Relaxed structures: P63/mmc MoS2(0001) on I-42d CuInS2(101)

8 cells of MoS2(0001) on 2 of CuInS2(101), with [1-100] along [010]; the film is strained by +0.0% and −2.4% in the plane and +1.3% along its normal. The learned potential PET-MAD placed the film on the substrate, for up to three pairs of terminations. DFT then relaxed up to 6 Å on each side of the interface, with the rest of the substrate held and the rest of the film rigid, and the same atoms of each slab alone.

The strained slab of P63/mmc MoS2(0001) alone (32 Mo and 64 S atoms), relaxed in r2SCAN+rVV10:
96
Lattice="5.4971 0 0 0 12.3887 0 0 0 35.84" pbc="T T F"
S 2.766 0.904 7.032
S 0.018 2.452 7.031
S 2.767 4.001 7.031
S 0.018 5.549 7.031
S 2.767 7.098 7.031
S 0.018 8.646 7.031
S 2.766 10.195 7.031
S 0.018 11.744 7.031
Mo 0.939 0.902 8.597
Mo 3.688 2.451 8.597
Mo 0.939 3.999 8.597
Mo 3.687 5.548 8.596
Mo 0.939 7.097 8.596
Mo 3.688 8.645 8.597
Mo 0.939 10.194 8.596
Mo 3.688 11.743 8.596
S 2.765 0.903 10.162
S 0.017 2.452 10.162
S 2.765 4.001 10.162
S 0.016 5.549 10.162
S 2.765 7.098 10.162
S 0.017 8.646 10.161
S 2.765 10.195 10.162
S 0.017 11.743 10.162
S 0.933 0.905 13.213
S 3.682 2.454 13.213
S 0.933 4.002 13.213
S 3.682 5.551 13.213
S 0.933 7.099 13.213
S 3.682 8.648 13.213
S 0.933 10.197 13.213
S 3.682 11.745 13.213
Mo 2.76 0.905 14.78
Mo 0.011 2.454 14.78
Mo 2.76 4.002 14.78
Mo 0.011 5.551 14.78
Mo 2.76 7.099 14.78
Mo 0.011 8.648 14.78
Mo 2.76 10.197 14.78
Mo 0.011 11.745 14.78
S 0.934 0.906 16.347
S 3.682 2.454 16.347
S 0.934 4.003 16.347
S 3.682 5.551 16.347
S 0.934 7.1 16.347
S 3.682 8.649 16.347
S 0.934 10.197 16.347
S 3.682 11.746 16.347
S 2.765 0.905 19.493
S 0.016 2.454 19.493
S 2.765 4.003 19.493
S 0.016 5.551 19.493
S 2.765 7.1 19.493
S 0.016 8.648 19.493
S 2.765 10.197 19.493
S 0.016 11.746 19.493
Mo 0.938 0.904 21.059
Mo 3.687 2.453 21.059
Mo 0.938 4.002 21.059
Mo 3.687 5.55 21.059
Mo 0.938 7.099 21.059
Mo 3.687 8.647 21.059
Mo 0.938 10.196 21.059
Mo 3.687 11.745 21.059
S 2.764 0.904 22.625
S 0.015 2.453 22.625
S 2.764 4.002 22.625
S 0.015 5.55 22.625
S 2.764 7.099 22.625
S 0.015 8.647 22.625
S 2.764 10.196 22.625
S 0.015 11.745 22.625
S 0.93 0.903 25.677
S 3.679 2.452 25.677
S 0.93 4.001 25.677
S 3.679 5.549 25.677
S 0.93 7.098 25.677
S 3.679 8.646 25.677
S 0.93 10.195 25.677
S 3.679 11.743 25.677
Mo 2.757 0.902 27.243
Mo 0.008 2.45 27.243
Mo 2.757 3.999 27.243
Mo 0.008 5.548 27.243
Mo 2.757 7.096 27.243
Mo 0.008 8.645 27.243
Mo 2.757 10.193 27.243
Mo 0.008 11.742 27.243
S 0.93 0.903 28.809
S 3.678 2.452 28.809
S 0.93 4 28.809
S 3.678 5.549 28.809
S 0.93 7.097 28.809
S 3.678 8.646 28.809
S 0.93 10.194 28.809
S 3.678 11.743 28.809

The interface (20 Cu, 20 In, 32 Mo and 104 S atoms), relaxed in r2SCAN+rVV10:
176
Lattice="5.4971 0 0 0 12.3887 0 0 0 61.44" pbc="T T F"
S 1.465 2.058 6.531
S 4.213 8.253 6.531
Cu 5.491 0.662 7.168
Cu 2.743 6.857 7.168
Cu 0.31 3.42 7.819
Cu 3.058 9.614 7.819
S 1.242 5.568 7.998
S 3.99 11.762 7.998
In 2.645 1.441 8.579
In 5.393 7.635 8.579
S 4.224 3.237 9.363
S 1.476 9.432 9.363
In 2.75 5.154 9.947
In 0.001 11.348 9.947
S 1.394 0.859 10.686
S 4.143 7.053 10.686
Cu 0.013 2.629 11.169
Cu 2.761 8.823 11.169
S 1.215 4.486 11.781
S 3.963 10.68 11.781
Cu 2.748 0.145 12.397
Cu 0 6.339 12.397
S 4.123 1.927 12.87
S 1.374 8.122 12.87
In 2.748 3.852 13.628
In 0 10.046 13.628
S 4.282 5.705 14.244
S 1.534 11.899 14.244
In 0 1.364 14.86
In 2.748 7.559 14.86
S 1.374 3.289 15.619
S 4.123 9.483 15.619
Cu 0 5.071 16.091
Cu 2.748 11.266 16.091
S 3.963 0.73 16.707
S 1.215 6.925 16.707
Cu 2.748 2.584 17.323
Cu 0 8.778 17.323
S 4.123 4.367 17.796
S 1.374 10.561 17.796
In 0 0.097 18.555
In 2.748 6.291 18.555
S 1.534 1.95 19.17
S 4.282 8.144 19.17
In 0 3.803 19.786
In 2.748 9.998 19.786
S 1.374 5.728 20.545
S 4.123 11.922 20.545
Cu 2.748 1.316 21.018
Cu 0 7.51 21.018
S 3.963 3.17 21.634
S 1.215 9.364 21.634
Cu 2.748 5.023 22.249
Cu 0 11.217 22.249
S 1.374 0.611 22.722
S 4.123 6.806 22.722
In 0 2.536 23.481
In 2.748 8.73 23.481
S 1.534 4.389 24.097
S 4.282 10.584 24.097
In 2.748 0.048 24.712
In 0 6.243 24.712
S 4.114 1.971 25.472
S 1.363 8.168 25.471
Cu 2.742 3.768 25.969
Cu 5.486 9.965 25.971
S 3.98 5.616 26.56
S 1.23 11.813 26.557
Cu 5.399 1.194 27.234
Cu 2.653 7.388 27.224
S 1.263 3.049 27.58
S 4.014 9.238 27.586
In 0.034 5.071 28.458
In 2.781 11.261 28.452
In 3.099 2.648 29.121
In 0.345 8.838 29.142
S 4.36 0.601 29.179
S 1.62 6.799 29.176
S 4.071 4.466 30.293
S 1.268 10.708 30.263
S 2.667 0.689 33.136
S 5.417 2.238 33.136
S 5.431 5.342 33.149
S 2.676 6.884 33.138
S 5.423 8.436 33.138
S 2.66 3.781 33.152
S 2.689 9.979 33.158
S 5.413 11.535 33.155
Mo 4.492 0.694 34.713
Mo 1.742 2.235 34.714
Mo 4.497 3.789 34.704
Mo 1.751 5.338 34.715
Mo 4.499 6.886 34.71
Mo 1.754 8.432 34.71
Mo 4.502 9.982 34.721
Mo 1.749 11.528 34.709
S 2.667 0.688 36.28
S 5.414 2.243 36.278
S 2.673 3.785 36.279
S 5.42 5.335 36.278
S 2.676 6.885 36.28
S 5.427 8.43 36.28
S 2.673 9.981 36.283
S 5.422 11.535 36.283
S 4.492 0.691 39.396
S 1.743 2.24 39.396
S 4.492 3.788 39.396
S 1.743 5.337 39.396
S 4.492 6.886 39.396
S 1.743 8.434 39.396
S 4.492 9.983 39.396
S 1.743 11.531 39.396
Mo 2.665 0.691 40.962
Mo 5.413 2.24 40.962
Mo 2.665 3.788 40.962
Mo 5.413 5.337 40.962
Mo 2.665 6.886 40.962
Mo 5.413 8.434 40.962
Mo 2.665 9.983 40.962
Mo 5.413 11.531 40.962
S 4.491 0.692 42.529
S 1.742 2.24 42.529
S 4.491 3.789 42.529
S 1.742 5.338 42.529
S 4.491 6.886 42.529
S 1.742 8.435 42.529
S 4.491 9.983 42.529
S 1.742 11.532 42.529
S 2.66 0.692 45.675
S 5.409 2.24 45.675
S 2.66 3.789 45.675
S 5.409 5.338 45.675
S 2.66 6.886 45.675
S 5.409 8.435 45.675
S 2.66 9.983 45.675
S 5.409 11.532 45.675
Mo 4.487 0.691 47.241
Mo 1.738 2.239 47.241
Mo 4.487 3.788 47.241
Mo 1.738 5.336 47.241
Mo 4.487 6.885 47.241
Mo 1.738 8.434 47.241
Mo 4.487 9.982 47.241
Mo 1.738 11.531 47.241
S 2.661 0.691 48.807
S 5.409 2.239 48.807
S 2.661 3.788 48.807
S 5.409 5.337 48.807
S 2.661 6.885 48.807
S 5.409 8.434 48.807
S 2.661 9.982 48.807
S 5.409 11.531 48.807
S 4.494 0.69 51.86
S 1.746 2.238 51.86
S 4.494 3.787 51.86
S 1.746 5.335 51.86
S 4.494 6.884 51.86
S 1.746 8.433 51.86
S 4.494 9.981 51.86
S 1.746 11.53 51.86
Mo 2.668 0.688 53.426
Mo 5.416 2.237 53.426
Mo 2.668 3.785 53.426
Mo 5.416 5.334 53.426
Mo 2.668 6.883 53.426
Mo 5.416 8.431 53.426
Mo 2.668 9.98 53.426
Mo 5.416 11.528 53.426
S 4.495 0.689 54.992
S 1.747 2.238 54.992
S 4.495 3.786 54.992
S 1.747 5.335 54.992
S 4.495 6.884 54.992
S 1.747 8.432 54.992
S 4.495 9.981 54.992
S 1.747 11.529 54.992
